Relaxed point defects in CaN6 (Fddd)

Each is one defect in a periodic cell, named by the atoms that it adds and removes. Nearby atoms may have rearranged, and its site needn't be the most stable one. Unless it was free, the lattice is the bulk crystal's, which may come from another functional.

One N vacancy (Ca12N71, net moment 1 μB), relaxed in r2SCAN:
83
Lattice="5.6399 0 8.8635 0 0 -17.727 0 11.0492 0" pbc="T T T"
N 1.468 7.511 -15.353
Ca 0.032 5.523 -14.756
N 1.43 11.034 -14.747
N 1.461 3.51 -14.19
N 1.392 10.282 -13.85
N 1.444 2.754 -13.297
N 1.408 6.288 -12.695
N 1.471 1.999 -12.403
Ca 0.045 0.013 -11.755
N 1.431 5.517 -11.815
N 1.464 9.051 -11.193
N 4.281 0.752 -10.914
N 1.411 4.747 -10.934
Ca 2.871 2.758 -10.351
N 1.46 8.271 -10.321
N 4.282 8.285 -10.349
N 4.271 4.788 -9.773
N 1.444 0.777 -9.738
N 1.502 7.493 -9.448
N 4.264 9.03 -9.448
N 1.462 0 -8.864
Ca 0.03 5.525 -8.864
N 4.249 5.525 -8.864
N 4.264 2.019 -8.279
N 1.502 3.557 -8.279
N 4.271 6.261 -7.954
N 1.444 10.273 -7.989
N 1.46 2.778 -7.406
N 4.282 2.764 -7.378
Ca 2.871 8.292 -7.376
N 1.411 6.303 -6.793
N 4.281 10.297 -6.813
N 1.464 1.998 -6.534
N 4.256 3.51 -6.476
Ca 0.045 11.036 -5.972
N 1.431 5.532 -5.912
N 4.251 11.041 -5.908
N 1.471 9.051 -5.324
N 4.283 7.595 -5.236
N 4.266 0.734 -5.005
N 1.408 4.761 -5.032
Ca 2.842 2.756 -4.443
N 1.444 8.295 -4.43
N 4.285 8.325 -4.325
N 1.392 0.767 -3.877
N 4.251 4.786 -3.847
N 1.461 7.539 -3.537
N 4.248 9.061 -3.41
N 1.43 0.015 -2.98
Ca 0.032 5.526 -2.971
N 4.225 5.51 -2.927
N 4.222 1.988 -2.41
N 1.468 3.539 -2.374
N 1.429 10.315 -2.081
N 4.237 6.236 -2.009
N 4.28 2.675 -1.466
N 1.426 2.778 -1.485
Ca 2.815 8.347 -1.44
N 1.411 6.3 -0.878
N 1.428 2.017 -0.597
N 4.307 3.351 -0.511
N 4.173 10.713 -0.476
Ca 0.045 0 0
N 1.434 5.525 0
N 4.173 0.337 0.476
N 4.307 7.698 0.511
N 1.428 9.032 0.597
N 1.411 4.75 0.878
Ca 2.815 2.703 1.44
N 1.426 8.272 1.485
N 4.28 8.375 1.466
N 4.237 4.813 2.009
N 1.429 0.735 2.081
N 4.222 9.062 2.41
N 4.225 5.539 2.927
N 4.248 1.988 3.41
N 4.251 6.263 3.847
N 4.285 2.724 4.325
Ca 2.842 8.293 4.443
N 4.266 10.315 5.005
N 4.283 3.455 5.236
N 4.251 0.009 5.908
N 4.256 7.539 6.476
